Computed properties of Ra2Bi3SbO12 (C2)

This crystal was modelled from RaAs2O6 (P-31m; itself a constructed crystal) by replacing As by Bi, then replacing 25% of the Bi by Sb in an ordered pattern.

The geometry is from r2SCAN (VASP, 520 eV cutoff) under symmetry constraints. Single-point runs followed with the hybrid HSE06 (VASP). Values from the machine-learned potential PET-MAD-S 1.6 follow a separate relaxation.

Computing times, on virtual CPUs of a shared Intel Xeon server
Method | k-points | One run
r2SCAN (VASP) | 5×5×5 | 5.5 min on 16 CPUs
OFR2 (VASP) | 5×5×5 | 4.3 min on 6 CPUs
HSE06 (VASP) | 3×3×3 | 18 min on 16 CPUs
PET-MAD-S 1.6 | n/a | under 1 s on 1 CPU
One run is the wall time to compute the 18-atom cell from scratch, at fixed geometry with those k-points, plus any analysis of its bands, orbitals and charges, which differs between methods.

Spin-orbit coupling is left out of the properties listed below, though the crystal holds Bi, Ra and Sb.

The crystal is monoclinic, C2 (No. 5), with a = 13.157 Å, b = 9.643 Å, c = 5.558 Å, β = 115.0°. Its sites are O 4c (0.1020, 0.746, 0.211), 4c (0.0958, 0.261, 0.714), 4c (0.4042, 0.053, 0.224), 4c (0.1014, 0.058, 0.294), 4c (0.0964, 0.436, 0.301), 4c (0.3988, 0.446, 0.207); Sb 2b (0, 0.418, 1/2); Bi 2a (0, 0.915, 0), 2a (0, 0.578, 0), 2b (0, 0.089, 1/2); Ra 4c (0.2503, 0.250, 0.246).

Property | Method and value
Band gap (eV) | r2SCAN gives 1.88, HSE06 gives 2.78
Formation energy (eV/atom) | r2SCAN gives −1.652
Volume per atom (Å³) | r2SCAN gives 17.76, PET-MAD-S 1.6 gives 17.41
Bulk modulus (GPa) | PET-MAD-S 1.6 gives 73
Harmonic-mean electron mass (m_e) | r2SCAN gives 0.438

In r2SCAN the gap is indirect; the valence edge is mainly O p; the conduction edge is mainly O p and Bi s.

At 0 K, PET-MAD-S 1.6 finds no imaginary vibration in a supercell of 36 atoms.